Relaxed structures from a DFT study of these cases:
- the reaction Hf* + CO(g) → Hf(CO)* at a top Hf atom (originally bonded to 6 F) on HfF4(100)
- the reaction Hf(CO)* + 4 F* → Hf vacancy + HfF4(CO)(g) at a top Hf atom (originally bonded to 6 F) on HfF4(100)
- the reaction Hf* + 4 F* → Hf vacancy + HfF4(g) at a top Hf atom (originally bonded to 6 F) on HfF4(100)
- the reaction Hf* + 4 F* + CO(g) → Hf vacancy + HfF4(CO)(g) at a top Hf atom (originally bonded to 6 F) on HfF4(100)
- the etch reaction HfF4(s) + CO(g) → HfF4(CO)(g) of bulk HfF4 (C2/c)
- a top Hf atom (originally bonded to 6 F) carrying 1 CO on HfF4(100)

They can include metastable forms and reference structures, such as a clean host or a free molecule. Learned potentials proposed many of the starting structures, and made any amorphous part.

A slab (CF128Hf32O), relaxed in r2SCAN+rVV10 with the first 54 atoms held:
162
Lattice="12.5099 0 0 -3.1301 12.1119 0 0 0 32.5" pbc="T T F"
F 6.862 3.337 6
F -0.847 4.198 6.009
F -0.958 9.393 6
F 3.844 10.254 6.009
F 12.185 1.041 6.611
F 3.534 3.062 6.595
F 4.365 7.097 6.611
F 8.224 9.118 6.595
F 9.27 5.714 6.898
F 1.45 11.769 6.898
F 7.005 0.626 7.086
F -0.815 6.682 7.086
F 9.272 3.13 7.294
F 1.452 9.186 7.294
Hf 7.364 2.529 7.61
Hf 10.753 4.718 7.566
Hf -0.456 8.585 7.61
Hf 2.933 10.774 7.566
F 1.586 2.205 8.095
F 6.276 8.261 8.095
F 4.196 5.037 8.199
F 8.885 11.093 8.199
F 5.468 2.561 8.308
F 10.158 8.617 8.308
F 11.482 2.902 8.389
F 3.661 8.958 8.389
Hf -0.117 1.059 8.47
Hf 3.429 3.119 8.461
Hf 4.573 7.115 8.47
Hf 8.118 9.175 8.461
F 7.421 4.031 8.985
F -0.319 5.206 9.028
F -0.399 10.087 8.985
F 4.371 11.262 9.028
F 1.973 4.347 9.243
F 6.662 10.404 9.243
F 10.512 0.708 9.254
F 3.602 1.217 9.28
F 8.157 1.512 9.276
F 6.129 6.044 9.302
F 2.691 6.764 9.254
F 8.292 7.274 9.28
F 0.337 7.568 9.277
F -1.691 12.1 9.302
F 9.638 5.04 9.384
F 1.818 11.096 9.384
F 0.243 1.979 10.409
F 4.248 3.604 10.396
Hf 7.881 5.522 10.368
Hf 1.084 5.927 10.354
F 4.932 8.034 10.41
F 8.938 9.661 10.396
Hf 0.06 11.578 10.368
Hf 5.774 11.983 10.354
F 7.159 0.309 11.418
F 0.61 4.205 11.45
F 6.287 4.601 11.414
F 2.782 5.401 11.413
F -0.669 6.363 11.404
F -1.537 10.658 11.412
F 7.466 11.455 11.416
F 4.665 0.401 11.497
F 2.289 0.924 11.517
F 9.436 1.509 11.523
F 8.665 3.913 11.466
F 9.352 6.443 11.505
F 6.979 6.98 11.523
F 1.617 7.563 11.523
F 0.837 9.969 11.46
F 5.3 10.258 11.452
F 0.001 0.39 12.344
Hf 0.916 2.274 12.333
Hf 4.387 4.43 12.313
F 4.693 6.45 12.347
Hf 5.602 8.327 12.335
Hf 9.072 10.484 12.312
F 2.786 3.085 12.365
F 7.47 9.14 12.373
F 5.171 2.578 12.738
F 11.423 2.569 12.713
F 3.602 8.631 12.705
F 9.855 8.626 12.731
Hf 5.954 0.714 13.111
F 7.554 2.062 13.111
Hf 9.432 2.867 13.131
F 10.342 4.754 13.083
Hf 10.659 6.767 13.106
F -0.268 8.128 13.082
Hf 1.61 8.928 13.127
F 2.507 10.813 13.053
F 0.899 3.62 13.926
F 5.7 4.777 13.93
F -0.197 5.79 13.923
F 5.569 9.671 13.935
F -2.128 10.815 13.918
F 4.014 0.519 13.983
F 9.724 0.973 14.031
F 1.61 1.222 14.023
F 8.093 4.195 14.006
F 3.18 4.919 13.969
F 8.717 6.591 13.993
F 1.924 7.055 14.04
F 6.289 7.278 14.05
F 0.26 10.238 14.018
F 7.857 10.969 13.977
F 4.449 11.824 13.956
F 6.063 1.445 15.039
F 10.185 3.186 15.048
F -1.72 7.495 15.031
F 2.362 9.289 15.039
Hf 1.439 5.269 15.08
Hf 7.174 5.696 15.09
Hf 6.102 11.319 15.076
Hf -0.675 11.744 15.083
F 2.317 3.661 16.032
F 7.007 9.703 16.018
F -0.172 4.424 16.139
F -2.456 12.097 16.126
F 8.299 0.762 16.152
F 6.769 3.906 16.169
F 8.925 5.204 16.189
F 5.424 5.956 16.229
F 0.511 6.829 16.168
F -1.098 9.983 16.184
F 4.531 10.453 16.205
F 1.077 11.283 16.196
F 2.816 1.168 16.405
F 2.797 6.054 16.448
F 7.528 7.203 16.43
F 7.444 12.089 16.477
Hf 6.866 2.012 16.971
Hf 10.469 4.105 16.982
Hf -0.938 8.064 16.969
F 9.556 8.46 17.033
Hf 2.621 10.177 16.988
F 11.514 2.271 17.145
F 4.858 2.454 17.078
F 3.51 8.295 17.144
F 8.797 2.884 17.249
F 10.898 6.122 17.34
F 0.932 8.986 17.263
F 6.187 0.085 17.354
Hf 12.026 0.436 17.839
Hf 4.238 6.523 17.845
Hf 7.652 8.831 17.833
Hf 2.869 2.674 17.863
F 3.893 4.509 18.128
F 5.784 7.838 18.081
F 8.993 10.554 18.126
F 1.287 1.187 18.37
F 1.42 3.758 18.479
F 6.57 10.221 18.584
F 6.825 2.278 18.831
F -1.018 8.262 18.831
F 10.518 4.039 18.851
F 2.706 10.117 18.858
C 6.044 5.5 19.329
F 8.159 7.788 19.328
F 11.153 0.716 19.467
F 3.612 1.999 19.455
F 3.433 6.818 19.515
O 6.783 5.072 20.049
